Relaxed structures from a DFT study of these cases:
- a 2-atom Zn cluster on monolayer WSe2
- a single Zn adatom on monolayer WSe2
- a 3-atom Zn cluster on monolayer WSe2
- a 4-atom Zn cluster on monolayer WSe2
- a 5-atom Zn cluster on monolayer WSe2
- a 6-atom Zn cluster on monolayer WSe2

They can include metastable forms and reference structures, such as a clean host or a free molecule. Learned potentials proposed many of the starting structures, and made any amorphous part.

A slab (Se32W16Zn5), relaxed in r2SCAN+rVV10:
53
Lattice="13.1976 0 0 6.5988 11.4295 0 0 0 21.8" pbc="T T F"
Se 1.638 0.959 1.987
Se 4.953 0.958 1.991
Se 8.254 0.957 1.995
Se 11.545 0.955 2.005
Se 3.299 3.814 1.995
Se 6.603 3.812 2.005
Se 9.896 3.811 2.013
Se 13.195 3.812 2.005
Se 4.951 6.665 2.008
Se 8.249 6.662 2.005
Se 11.547 6.661 1.995
Se 14.849 6.664 2.002
Se 6.595 9.522 1.995
Se 9.896 9.518 1.991
Se 13.202 9.522 1.99
Se 16.5 9.524 2.002
W 3.289 0.006 3.637
W 6.608 0.002 3.653
W 9.893 -0.001 3.668
W 1.655 2.86 3.661
W 4.946 2.865 3.662
W 8.244 2.851 3.673
W 11.548 2.857 3.673
W 3.299 5.711 3.669
W 6.601 5.714 3.674
W 9.901 5.723 3.672
W 13.196 5.719 3.668
W 4.952 8.573 3.669
W 8.24 8.571 3.662
W 11.552 8.563 3.653
W 14.851 8.57 3.662
W 6.599 11.423 3.661
Se 1.656 0.948 5.322
Se 4.944 0.942 5.314
Se 8.24 0.944 5.339
Se 11.548 0.948 5.331
Se 3.303 3.805 5.337
Se 6.593 3.806 5.341
Se 9.896 3.811 5.335
Se 13.201 3.811 5.332
Se 4.949 6.667 5.336
Se 8.249 6.675 5.341
Se 11.551 6.679 5.339
Se 14.848 6.669 5.333
Se 6.605 9.524 5.337
Se 9.905 9.534 5.314
Se 13.198 9.524 5.323
Se 16.496 9.524 5.333
Zn 2.987 0.198 7.905
Zn 11.205 9.142 8.03
Zn 5.907 0.067 8.052
Zn 4.579 2.26 8.124
Zn 8.646 9.192 8.138

A slab (Se32W16Zn5), relaxed in r2SCAN+rVV10:
53
Lattice="13.1976 0 0 6.5988 11.4295 0 0 0 21.8" pbc="T T F"
Se 1.648 0.952 2.002
Se 4.947 0.954 1.996
Se 8.25 0.952 1.998
Se 11.551 0.951 2.004
Se 3.298 3.81 1.998
Se 6.598 3.811 1.997
Se 9.9 3.805 1.992
Se 13.198 3.811 2
Se 4.948 6.669 1.999
Se 8.245 6.672 1.999
Se 11.553 6.667 1.989
Se 14.847 6.668 2
Se 6.601 9.525 2.006
Se 9.895 9.524 2.004
Se 13.201 9.524 1.997
Se 16.497 9.522 2.005
W 9.901 5.711 3.649
W 0.002 0 3.67
W 3.299 0.005 3.665
W 6.598 0.003 3.659
W 9.898 0 3.667
W 1.65 2.859 3.665
W 4.949 2.858 3.662
W 8.248 2.859 3.661
W 11.547 2.859 3.666
W 3.3 5.713 3.662
W 6.595 5.714 3.662
W 13.198 5.715 3.666
W 4.95 8.57 3.668
W 8.247 8.572 3.674
W 11.552 8.569 3.658
W 14.845 8.57 3.669
Se 1.652 0.957 5.334
Se 4.951 0.955 5.329
Se 8.247 0.955 5.328
Se 11.546 0.954 5.333
Se 3.3 3.81 5.33
Se 6.598 3.809 5.327
Se 9.897 3.813 5.328
Se 13.197 3.81 5.334
Se 4.947 6.663 5.333
Se 8.251 6.656 5.33
Se 11.539 6.664 5.314
Se 14.849 6.665 5.334
Se 6.598 9.524 5.34
Se 9.907 9.528 5.334
Se 13.195 9.527 5.33
Se 16.496 9.525 5.335
Zn 8.387 8.462 7.895
Zn 13.2 7.731 8.169
Zn 12.218 5.405 8.495
Zn 10.66 7.476 8.628
Zn 12.367 7.023 10.526

A slab (Se32W16Zn5), relaxed in r2SCAN+rVV10:
53
Lattice="13.1976 0 0 6.5988 11.4295 0 0 0 21.8" pbc="T T F"
Se 1.65 0.954 2.002
Se 4.951 0.952 2.003
Se 8.243 0.952 1.993
Se 11.552 0.956 1.999
Se 3.296 3.81 2.005
Se 6.595 3.81 1.998
Se 9.901 3.812 2
Se 13.197 3.808 2.003
Se 4.947 6.666 1.999
Se 8.252 6.665 1.999
Se 11.547 6.666 2
Se 14.847 6.667 2.001
Se 6.6 9.525 1.995
Se 9.899 9.525 1.998
Se 13.199 9.527 2
Se 16.495 9.521 1.991
W 6.601 0 3.669
W 9.893 0.002 3.653
W 1.648 2.856 3.67
W 4.949 2.857 3.667
W 8.246 2.855 3.657
W 11.548 2.861 3.668
W 6.6 5.715 3.664
W 9.9 5.717 3.667
W 13.196 5.715 3.666
W 16.496 5.717 3.669
W 4.953 8.573 3.66
W 8.249 8.572 3.662
W 11.548 8.572 3.662
W 14.845 8.571 3.664
W 6.604 11.425 3.664
W 9.9 11.428 3.666
Se 1.652 0.948 5.335
Se 11.546 0.943 5.324
Se 4.949 0.952 5.333
Se 8.253 0.954 5.333
Se 3.3 3.811 5.334
Se 6.6 3.81 5.329
Se 9.891 3.808 5.331
Se 13.196 3.811 5.339
Se 4.951 6.671 5.333
Se 8.247 6.669 5.33
Se 11.55 6.671 5.333
Se 14.845 6.668 5.335
Se 6.601 9.521 5.332
Se 9.899 9.523 5.33
Se 13.196 9.523 5.334
Se 16.498 9.529 5.31
Zn 11.252 2.696 8.028
Zn 15.253 9.81 8.434
Zn 10.428 0.277 8.455
Zn 17.728 9.215 8.463
Zn 16.641 10.287 10.59

A slab (Se32W16Zn5), relaxed in PBEsol:
53
Lattice="13.0828 0 0 6.5414 11.33 0 0 0 21.6103" pbc="T T F"
Se 6.535 3.773 1.946
Se 11.463 6.618 1.947
Se 1.63 0.941 1.969
Se 4.905 0.939 1.96
Se 8.179 0.934 1.956
Se 11.447 0.94 1.966
Se 3.266 3.778 1.96
Se 9.816 3.769 1.954
Se 13.084 3.776 1.952
Se 4.899 6.616 1.956
Se 8.172 6.617 1.954
Se 14.722 6.611 1.964
Se 6.537 9.444 1.966
Se 9.812 9.444 1.952
Se 13.086 9.444 1.964
Se 16.359 9.445 1.976
W 6.543 0.002 3.636
W 9.81 0.008 3.645
W 4.902 2.83 3.626
W 8.169 2.824 3.62
W 11.457 2.832 3.633
W 14.713 2.836 3.634
W 3.274 5.665 3.636
W 6.53 5.663 3.62
W 9.825 5.672 3.607
W 13.084 5.659 3.629
W 4.912 8.492 3.645
W 8.181 8.506 3.633
W 11.443 8.501 3.629
W 14.718 8.497 3.639
W 9.812 11.324 3.634
W 19.62 11.327 3.644
Se 1.638 0.946 5.307
Se 4.903 0.945 5.305
Se 8.175 0.957 5.316
Se 11.446 0.954 5.32
Se 3.27 3.774 5.305
Se 6.544 3.778 5.295
Se 9.805 3.788 5.286
Se 13.075 3.782 5.315
Se 4.917 6.601 5.316
Se 8.183 6.597 5.286
Se 11.441 6.605 5.304
Se 14.716 6.606 5.308
Se 6.549 9.435 5.32
Se 9.813 9.432 5.315
Se 13.079 9.442 5.308
Se 16.355 9.443 5.313
Zn 8.128 4.693 7.797
Zn 11.005 4.778 7.856
Zn 9.64 7.141 7.856
Zn 9.664 2.629 8.061
Zn 7.109 7.055 8.061

A slab (Se32W16Zn5), relaxed in rev-vdW-DF2:
53
Lattice="13.2181 0 0 6.609 11.4472 0 0 0 21.8338" pbc="T T F"
Se 8.264 0.949 1.99
Se 1.65 0.952 1.989
Se 4.957 0.951 1.986
Se 11.563 0.952 1.993
Se 3.302 3.818 1.986
Se 6.608 3.815 1.983
Se 9.916 3.81 1.989
Se 13.217 3.814 1.983
Se 4.954 6.682 1.99
Se 8.258 6.682 1.989
Se 11.573 6.682 1.981
Se 14.873 6.681 1.992
Se 6.606 9.538 1.993
Se 9.912 9.54 1.983
Se 13.222 9.54 1.992
Se 16.526 9.541 2.002
W 6.609 0.001 3.671
W 9.913 0.005 3.681
W 4.953 2.86 3.663
W 8.257 2.857 3.667
W 11.573 2.86 3.672
W 14.869 2.864 3.667
W 3.305 5.723 3.672
W 6.602 5.722 3.667
W 9.921 5.728 3.658
W 13.219 5.719 3.667
W 4.961 8.582 3.681
W 8.264 8.592 3.672
W 11.563 8.588 3.667
W 14.87 8.585 3.677
W 9.914 11.445 3.667
W 19.825 11.446 3.672
Se 1.653 0.954 5.349
Se 4.954 0.955 5.35
Se 3.304 3.813 5.35
Se 6.605 3.813 5.346
Se 9.91 3.823 5.342
Se 8.266 6.671 5.342
Se 11.564 6.677 5.347
Se 8.257 0.959 5.359
Se 11.57 0.958 5.36
Se 13.219 3.817 5.354
Se 4.959 6.671 5.359
Se 14.868 6.674 5.355
Se 6.614 9.541 5.36
Se 9.915 9.539 5.354
Se 13.214 9.54 5.355
Se 16.523 9.54 5.361
Zn 8.218 4.744 8.056
Zn 11.278 4.813 8.149
Zn 9.807 7.36 8.149
Zn 9.821 2.524 8.34
Zn 7.097 7.243 8.34

A slab (Se32W16Zn5), relaxed in PBEsol:
53
Lattice="13.0828 0 0 6.5414 11.33 0 0 0 21.6103" pbc="T T F"
Se 9.816 3.771 1.95
Se 1.633 0.945 1.962
Se 4.903 0.944 1.953
Se 8.18 0.942 1.955
Se 11.451 0.943 1.965
Se 3.267 3.777 1.955
Se 6.54 3.779 1.952
Se 13.083 3.78 1.963
Se 4.904 6.613 1.958
Se 8.173 6.616 1.959
Se 11.454 6.609 1.951
Se 14.714 6.611 1.963
Se 6.545 9.44 1.968
Se 9.809 9.44 1.965
Se 13.087 9.439 1.957
Se 16.353 9.437 1.967
W 0.003 0 3.638
W 3.271 0.006 3.632
W 6.54 0.004 3.624
W 9.812 0 3.635
W 1.637 2.836 3.633
W 4.905 2.833 3.625
W 8.176 2.834 3.624
W 11.447 2.835 3.635
W 3.271 5.663 3.628
W 6.536 5.664 3.628
W 9.814 5.66 3.614
W 13.082 5.665 3.641
W 4.908 8.494 3.638
W 8.176 8.497 3.644
W 11.453 8.495 3.626
W 14.715 8.495 3.641
Se 1.639 0.95 5.31
Se 4.909 0.95 5.302
Se 8.173 0.948 5.301
Se 11.446 0.945 5.308
Se 3.275 3.777 5.304
Se 6.54 3.774 5.298
Se 9.807 3.779 5.303
Se 13.08 3.777 5.316
Se 4.903 6.602 5.308
Se 8.178 6.595 5.306
Se 11.433 6.607 5.293
Se 14.72 6.607 5.317
Se 6.543 9.441 5.322
Se 9.822 9.447 5.313
Se 13.079 9.445 5.31
Se 16.354 9.443 5.311
Zn 8.301 8.397 7.734
Zn 13.072 7.623 7.932
Zn 12.096 5.273 8.215
Zn 10.543 7.361 8.506
Zn 12.348 6.829 10.31

A slab (Se32W16Zn5), relaxed in rev-vdW-DF2:
53
Lattice="13.2181 0 0 6.609 11.4472 0 0 0 21.8338" pbc="T T F"
Se 1.655 0.954 1.987
Se 4.955 0.954 1.987
Se 8.265 0.953 1.988
Se 11.562 0.956 1.99
Se 3.306 3.813 1.983
Se 6.608 3.818 1.987
Se 9.916 3.815 1.985
Se 13.217 3.819 1.991
Se 4.96 6.68 1.987
Se 8.261 6.681 1.994
Se 11.571 6.675 1.987
Se 14.865 6.678 1.991
Se 6.611 9.535 1.992
Se 9.91 9.537 1.996
Se 13.219 9.538 1.987
Se 16.521 9.539 1.993
W 0.001 0.002 3.665
W 3.305 0.003 3.671
W 6.608 0.002 3.666
W 9.913 0 3.674
W 1.655 2.862 3.666
W 4.957 2.861 3.668
W 8.261 2.862 3.666
W 11.565 2.863 3.672
W 3.306 5.721 3.662
W 6.606 5.723 3.671
W 9.917 5.721 3.664
W 13.218 5.722 3.678
W 4.956 8.584 3.672
W 8.259 8.586 3.682
W 11.569 8.584 3.668
W 14.868 8.585 3.674
Se 3.306 3.817 5.349
Se 6.609 3.813 5.35
Se 11.56 6.68 5.35
Se 1.651 0.956 5.351
Se 4.959 0.955 5.351
Se 8.258 0.957 5.351
Se 11.569 0.954 5.353
Se 9.91 3.815 5.352
Se 13.221 3.81 5.354
Se 4.953 6.674 5.353
Se 8.262 6.668 5.354
Se 14.879 6.675 5.353
Se 6.603 9.547 5.352
Se 9.92 9.543 5.358
Se 13.216 9.544 5.352
Se 16.521 9.538 5.355
Zn 8.166 8.537 8.214
Zn 12.155 5.136 8.443
Zn 13.268 7.587 8.396
Zn 10.607 7.34 8.78
Zn 12.313 6.609 10.8

A slab (Se32W16Zn6), relaxed in r2SCAN+rVV10:
54
Lattice="13.1976 0 0 6.5988 11.4295 0 0 0 21.8" pbc="T T F"
Se 1.639 0.958 1.99
Se 4.95 0.958 1.984
Se 8.261 0.96 1.991
Se 11.548 0.953 2.012
Se 3.297 3.814 2.005
Se 6.602 3.813 2.005
Se 9.899 3.81 2.012
Se 13.199 3.811 2.012
Se 4.95 6.667 2.014
Se 8.246 6.662 2.005
Se 11.547 6.655 1.99
Se 14.85 6.663 2.005
Se 6.593 9.525 2.005
Se 9.892 9.521 1.984
Se 13.203 9.522 1.984
Se 16.502 9.526 2.005
W 3.29 0.005 3.639
W 6.608 0.005 3.64
W 11.547 8.562 3.639
W 1.653 2.852 3.669
W 4.948 2.861 3.661
W 8.245 2.854 3.67
W 11.548 2.858 3.675
W 6.6 5.713 3.675
W 9.899 5.72 3.67
W 13.194 5.72 3.67
W 16.495 5.713 3.674
W 8.243 8.569 3.66
W 14.85 8.569 3.661
W 18.145 8.574 3.674
W 6.603 11.428 3.67
W 16.492 11.428 3.67
Se 1.664 0.944 5.332
Se 4.95 0.938 5.308
Se 8.236 0.945 5.332
Se 11.548 0.949 5.335
Se 3.305 3.804 5.336
Se 6.594 3.804 5.338
Se 9.896 3.812 5.335
Se 13.203 3.812 5.334
Se 4.949 6.667 5.339
Se 8.251 6.674 5.338
Se 11.548 6.684 5.333
Se 14.845 6.675 5.336
Se 6.606 9.523 5.337
Se 9.909 9.531 5.306
Se 13.186 9.532 5.308
Se 16.489 9.523 5.337
Zn 11.547 8.828 8.031
Zn 10.137 11.286 8.031
Zn 12.99 11.306 8.017
Zn 9.008 9.006 8.229
Zn 4.948 1.968 8.261
Zn 14.079 9.014 8.26

A slab (Se32W16Zn6), relaxed in r2SCAN+rVV10:
54
Lattice="13.1976 0 0 6.5988 11.4295 0 0 0 21.8" pbc="T T F"
Se 1.651 0.952 2.01
Se 4.941 0.957 1.993
Se 8.247 0.96 1.988
Se 11.559 0.961 1.991
Se 3.302 3.81 2.01
Se 6.599 3.811 2.005
Se 9.9 3.812 2.006
Se 13.197 3.811 2.011
Se 4.952 6.664 2.002
Se 8.251 6.667 2.012
Se 11.546 6.664 2.006
Se 14.845 6.656 1.99
Se 6.603 9.525 2.002
Se 9.896 9.524 2.005
Se 13.19 9.522 1.988
Se 16.503 9.523 1.986
W 6.589 0.005 3.646
W 9.906 0.007 3.641
W 14.846 8.56 3.64
W 1.65 2.857 3.672
W 4.952 2.851 3.669
W 8.248 2.861 3.665
W 11.544 2.854 3.67
W 6.596 5.713 3.67
W 9.899 5.713 3.675
W 13.199 5.72 3.671
W 16.493 5.721 3.666
W 4.954 8.568 3.66
W 8.247 8.573 3.671
W 11.542 8.568 3.666
W 9.903 11.428 3.67
W 19.791 11.428 3.667
Se 4.96 0.946 5.335
Se 8.251 0.939 5.311
Se 11.537 0.945 5.331
Se 1.649 0.95 5.333
Se 3.303 3.813 5.332
Se 6.601 3.808 5.336
Se 9.895 3.805 5.339
Se 13.197 3.811 5.334
Se 4.947 6.673 5.334
Se 8.247 6.668 5.337
Se 11.55 6.672 5.339
Se 14.849 6.683 5.332
Se 6.592 9.523 5.337
Se 9.902 9.524 5.338
Se 13.209 9.529 5.309
Se 16.486 9.532 5.308
Zn 16.388 11.319 8.023
Zn 14.939 8.796 8.051
Zn 13.504 11.256 8.063
Zn 17.46 9.022 8.223
Zn 8.294 1.953 8.287
Zn 12.386 8.965 8.26

A slab (Se32W16Zn6), relaxed in r2SCAN+rVV10:
54
Lattice="13.1976 0 0 6.5988 11.4295 0 0 0 21.8" pbc="T T F"
Se 1.652 0.944 1.998
Se 11.546 0.946 1.995
Se 4.948 0.951 1.997
Se 8.252 0.955 2.003
Se 3.304 3.81 2.003
Se 6.599 3.811 2.005
Se 9.892 3.813 1.999
Se 13.196 3.813 1.987
Se 4.954 6.668 1.999
Se 8.246 6.666 2.012
Se 11.545 6.671 2
Se 14.851 6.67 1.993
Se 6.601 9.524 2.004
Se 9.899 9.525 2.008
Se 13.197 9.524 2.001
Se 16.499 9.528 2.001
W 3.304 0.003 3.669
W 6.597 0 3.661
W 9.9 0 3.667
W 13.195 0.001 3.665
W 4.954 2.847 3.667
W 14.839 2.849 3.651
W 8.248 2.858 3.668
W 11.543 2.854 3.652
W 6.592 5.712 3.673
W 9.901 5.713 3.67
W 13.197 5.719 3.655
W 16.5 5.725 3.659
W 4.949 8.572 3.664
W 8.247 8.573 3.672
W 11.55 8.572 3.668
W 14.848 8.572 3.662
Se 1.647 0.957 5.337
Se 4.952 0.952 5.337
Se 8.247 0.951 5.329
Se 11.551 0.959 5.331
Se 3.291 3.809 5.316
Se 6.596 3.806 5.339
Se 9.905 3.807 5.332
Se 13.192 3.811 5.3
Se 4.945 6.668 5.336
Se 8.249 6.665 5.334
Se 11.554 6.665 5.334
Se 14.849 6.666 5.328
Se 6.596 9.527 5.332
Se 9.901 9.525 5.334
Se 13.202 9.527 5.329
Se 16.497 9.524 5.329
Zn 3.403 2.327 8.01
Zn 4.521 4.612 7.993
Zn 13.875 2.287 8.253
Zn 15.178 4.766 8.312
Zn 12.603 4.476 8.433
Zn 14.137 3.647 10.447

A slab (Se32W16Zn6), relaxed in r2SCAN+rVV10:
54
Lattice="13.1976 0 0 6.5988 11.4295 0 0 0 21.8" pbc="T T F"
Se 1.647 0.952 2
Se 4.949 0.952 2
Se 8.251 0.952 2.005
Se 11.548 0.954 2.005
Se 3.299 3.812 2.001
Se 6.598 3.808 1.999
Se 9.898 3.802 1.993
Se 13.196 3.81 2
Se 4.95 6.67 2.005
Se 8.244 6.667 2
Se 11.555 6.669 1.988
Se 14.849 6.669 2.003
Se 6.592 9.528 2.001
Se 9.899 9.528 1.993
Se 13.203 9.526 2.002
Se 16.499 9.521 2.012
W 9.905 5.706 3.647
W 3.298 -0.001 3.662
W 6.597 0.001 3.666
W 9.899 0 3.671
W 13.197 0.002 3.667
W 1.649 2.857 3.662
W 4.947 2.856 3.663
W 8.248 2.86 3.665
W 11.544 2.859 3.667
W 3.299 5.715 3.667
W 6.593 5.708 3.665
W 13.2 5.713 3.662
W 4.954 8.569 3.675
W 8.247 8.581 3.657
W 11.546 8.574 3.656
W 14.845 8.569 3.673
Se 1.652 0.955 5.33
Se 4.946 0.952 5.329
Se 8.247 0.955 5.332
Se 11.548 0.956 5.333
Se 3.298 3.808 5.33
Se 6.598 3.808 5.33
Se 9.897 3.818 5.335
Se 13.198 3.81 5.33
Se 4.952 6.661 5.34
Se 8.259 6.667 5.317
Se 11.544 6.668 5.303
Se 14.847 6.663 5.336
Se 6.607 9.525 5.332
Se 9.896 9.523 5.33
Se 13.191 9.524 5.332
Se 16.497 9.524 5.335
Zn 7.403 5.378 8.047
Zn 7.617 8.052 8.047
Zn 11.99 5.299 8.365
Zn 11.922 7.885 8.433
Zn 9.686 6.529 8.454
Zn 11.164 6.514 10.554

A slab (Se32W16Zn6), relaxed in r2SCAN+rVV10:
54
Lattice="13.1976 0 0 6.5988 11.4295 0 0 0 21.8" pbc="T T F"
Se 1.644 0.955 1.987
Se 4.955 0.952 2
Se 8.248 0.955 2.006
Se 11.545 0.957 2.002
Se 3.299 3.812 1.993
Se 6.606 3.812 2
Se 9.898 3.807 2.014
Se 13.194 3.812 2.005
Se 4.95 6.667 1.999
Se 8.251 6.665 2.003
Se 11.548 6.668 2.008
Se 14.847 6.667 2.001
Se 6.6 9.524 1.996
Se 9.9 9.515 1.993
Se 13.197 9.523 2
Se 16.496 9.527 2.001
W 9.891 11.42 3.645
W 9.897 0 3.666
W 1.651 2.859 3.659
W 4.95 2.867 3.657
W 8.243 2.855 3.675
W 11.55 2.855 3.674
W 3.299 5.713 3.662
W 6.598 5.716 3.664
W 9.897 5.715 3.672
W 13.199 5.717 3.669
W 4.949 8.573 3.661
W 8.249 8.573 3.663
W 11.547 8.575 3.669
W 14.848 8.57 3.662
W 13.202 11.422 3.667
W 19.793 11.427 3.658
Se 1.654 0.949 5.301
Se 8.247 0.947 5.341
Se 11.55 0.948 5.335
Se 4.937 0.953 5.316
Se 3.303 3.808 5.33
Se 6.592 3.811 5.333
Se 9.898 3.809 5.337
Se 13.205 3.81 5.334
Se 4.947 6.67 5.327
Se 8.246 6.671 5.331
Se 11.549 6.67 5.335
Se 14.853 6.668 5.33
Se 6.6 9.525 5.329
Se 9.895 9.532 5.334
Se 13.2 9.523 5.332
Se 16.5 9.523 5.328
Zn 5.921 2.042 8.042
Zn 11.921 10.872 8.032
Zn 14.273 2.289 8.345
Zn 3.484 1.305 8.411
Zn 7.963 11.146 8.422
Zn 2.036 1.146 10.533

A slab (Se32W16Zn6), relaxed in r2SCAN+rVV10:
54
Lattice="13.1976 0 0 6.5988 11.4295 0 0 0 21.8" pbc="T T F"
Se 1.662 0.959 1.984
Se 4.955 0.957 2.004
Se 8.243 0.957 2.004
Se 11.535 0.959 1.984
Se 3.306 3.812 2.004
Se 6.599 3.81 2.018
Se 9.891 3.812 2.004
Se 13.198 3.816 1.991
Se 4.95 6.66 2.004
Se 8.247 6.66 2.004
Se 11.546 6.666 2.004
Se 14.85 6.666 2.004
Se 6.599 9.51 1.984
Se 9.903 9.522 1.991
Se 13.198 9.527 2.004
Se 16.492 9.522 1.991
W -0.001 0 3.624
W 6.599 0.001 3.672
W 4.945 2.855 3.678
W 8.253 2.855 3.678
W 11.551 2.865 3.657
W 14.844 2.865 3.658
W 3.3 5.714 3.672
W 6.599 5.719 3.678
W 9.897 5.714 3.672
W 13.198 5.713 3.665
W 8.256 8.571 3.657
W 11.546 8.573 3.665
W 14.849 8.573 3.666
W 18.139 8.571 3.659
W 9.903 11.423 3.658
W 16.492 11.424 3.659
Se 1.633 0.943 5.309
Se 4.941 0.946 5.34
Se 8.257 0.947 5.34
Se 11.564 0.944 5.31
Se 3.29 3.806 5.34
Se 6.599 3.81 5.343
Se 9.908 3.806 5.339
Se 13.197 3.804 5.332
Se 4.948 6.677 5.34
Se 8.25 6.677 5.339
Se 11.55 6.668 5.333
Se 14.845 6.668 5.334
Se 6.599 9.543 5.31
Se 9.893 9.527 5.332
Se 13.198 9.522 5.333
Se 16.503 9.528 5.332
Zn 13.203 1.637 7.947
Zn 8.03 10.61 7.947
Zn 18.361 10.605 7.942
Zn 2.522 1.457 8.188
Zn 10.689 1.458 8.21
Zn 6.601 8.535 8.209

A slab (Se32W16Zn6), relaxed in r2SCAN+rVV10:
54
Lattice="13.1976 0 0 6.5988 11.4295 0 0 0 21.8" pbc="T T F"
Se 1.652 0.945 1.997
Se 11.548 0.948 1.995
Se 4.95 0.95 1.994
Se 8.251 0.954 2
Se 3.302 3.809 2.002
Se 6.598 3.811 2.004
Se 9.893 3.812 1.999
Se 13.195 3.811 1.987
Se 4.954 6.669 1.998
Se 8.246 6.666 2.011
Se 11.543 6.67 1.999
Se 14.849 6.67 1.992
Se 6.601 9.524 2.003
Se 9.897 9.524 2.005
Se 13.197 9.523 1.998
Se 16.499 9.526 1.998
W 3.306 0.003 3.666
W 6.598 -0.001 3.661
W 9.901 0.001 3.665
W 13.196 0.001 3.666
W 4.955 2.847 3.666
W 8.25 2.858 3.667
W 11.545 2.855 3.655
W 14.84 2.85 3.654
W 6.592 5.713 3.674
W 9.901 5.713 3.67
W 13.197 5.719 3.656
W 16.502 5.725 3.66
W 4.949 8.573 3.665
W 8.247 8.574 3.672
W 11.55 8.572 3.667
W 14.849 8.574 3.661
Se 1.648 0.955 5.337
Se 4.951 0.951 5.336
Se 8.248 0.951 5.329
Se 11.55 0.957 5.333
Se 3.291 3.81 5.319
Se 6.595 3.805 5.34
Se 9.903 3.806 5.334
Se 13.192 3.813 5.304
Se 4.943 6.667 5.337
Se 8.248 6.665 5.336
Se 11.553 6.665 5.335
Se 14.848 6.667 5.328
Se 6.596 9.527 5.334
Se 9.901 9.526 5.334
Se 13.201 9.526 5.329
Se 16.496 9.525 5.33
Zn 3.481 2.317 8.028
Zn 4.555 4.633 7.994
Zn 13.955 2.247 8.262
Zn 15.204 4.767 8.374
Zn 12.633 4.412 8.497
Zn 14.175 3.57 10.483

A slab (Se32W16Zn6), relaxed in r2SCAN+rVV10:
54
Lattice="13.1976 0 0 6.5988 11.4295 0 0 0 21.8" pbc="T T F"
Se 1.652 0.951 2.009
Se 4.945 0.955 1.996
Se 8.246 0.957 1.993
Se 11.552 0.955 1.997
Se 3.298 3.809 2.004
Se 6.598 3.811 2.001
Se 9.898 3.811 2
Se 13.199 3.808 2.003
Se 4.95 6.663 1.997
Se 8.248 6.669 2.003
Se 11.546 6.665 1.996
Se 14.848 6.659 1.994
Se 6.603 9.526 2
Se 9.896 9.526 2.003
Se 13.194 9.524 1.999
Se 16.501 9.525 1.986
W 14.854 8.564 3.649
W 3.307 -0.001 3.67
W 6.593 0.009 3.659
W 9.899 0.003 3.653
W 1.651 2.858 3.671
W 4.951 2.856 3.666
W 8.248 2.86 3.664
W 11.546 2.857 3.667
W 3.301 5.717 3.667
W 6.597 5.715 3.666
W 9.898 5.715 3.665
W 13.196 5.717 3.663
W 4.952 8.569 3.658
W 8.249 8.572 3.669
W 11.541 8.565 3.664
W 19.793 11.428 3.669
Se 1.65 0.95 5.334
Se 4.956 0.953 5.339
Se 8.247 0.952 5.329
Se 11.541 0.95 5.334
Se 3.302 3.811 5.334
Se 6.599 3.811 5.333
Se 9.897 3.81 5.332
Se 13.196 3.811 5.333
Se 4.947 6.671 5.335
Se 8.247 6.666 5.334
Se 11.547 6.667 5.334
Se 14.846 6.671 5.334
Se 6.595 9.522 5.336
Se 9.901 9.521 5.34
Se 13.206 9.525 5.318
Se 16.496 9.528 5.304
Zn 11.9 8.565 7.963
Zn 13.112 10.835 8.085
Zn 14.448 8.28 8.333
Zn 17.052 8.422 8.395
Zn 15.839 10.679 8.359
Zn 15.623 9.216 10.489

A slab (Se32W16Zn6), relaxed in PBEsol:
54
Lattice="13.0828 0 0 6.5414 11.33 0 0 0 21.6103" pbc="T T F"
Se 1.653 0.954 1.939
Se 11.43 0.954 1.939
Se 13.083 3.783 1.949
Se 6.542 9.421 1.939
Se 9.817 9.438 1.949
Se 16.348 9.439 1.95
Se 4.913 0.95 1.965
Se 8.17 0.95 1.965
Se 3.279 3.78 1.965
Se 6.541 3.776 1.982
Se 9.804 3.78 1.965
Se 4.907 6.6 1.965
Se 8.175 6.601 1.965
Se 11.445 6.608 1.966
Se 14.721 6.608 1.966
Se 13.083 9.445 1.966
W 0 0 3.578
W 6.541 0.001 3.642
W 4.901 2.829 3.648
W 8.182 2.829 3.648
W 11.451 2.84 3.625
W 14.714 2.84 3.625
W 3.272 5.664 3.642
W 6.541 5.671 3.648
W 9.811 5.664 3.642
W 13.083 5.662 3.634
W 8.185 8.497 3.625
W 11.445 8.499 3.634
W 14.721 8.499 3.634
W 17.981 8.497 3.625
W 9.816 11.323 3.625
W 16.349 11.323 3.625
Se 1.612 0.931 5.282
Se 4.894 0.937 5.318
Se 8.188 0.938 5.318
Se 11.471 0.931 5.282
Se 3.259 3.77 5.318
Se 6.541 3.777 5.32
Se 9.823 3.77 5.318
Se 13.083 3.766 5.31
Se 4.906 6.622 5.318
Se 8.177 6.622 5.318
Se 11.45 6.611 5.31
Se 14.715 6.611 5.31
Se 9.803 9.447 5.31
Se 13.083 9.438 5.31
Se 16.363 9.447 5.31
Se 6.541 9.469 5.282
Zn 13.087 1.636 7.805
Zn 7.967 10.513 7.805
Zn 18.195 10.508 7.806
Zn 2.525 1.459 8.066
Zn 10.567 1.46 8.069
Zn 6.544 8.427 8.071
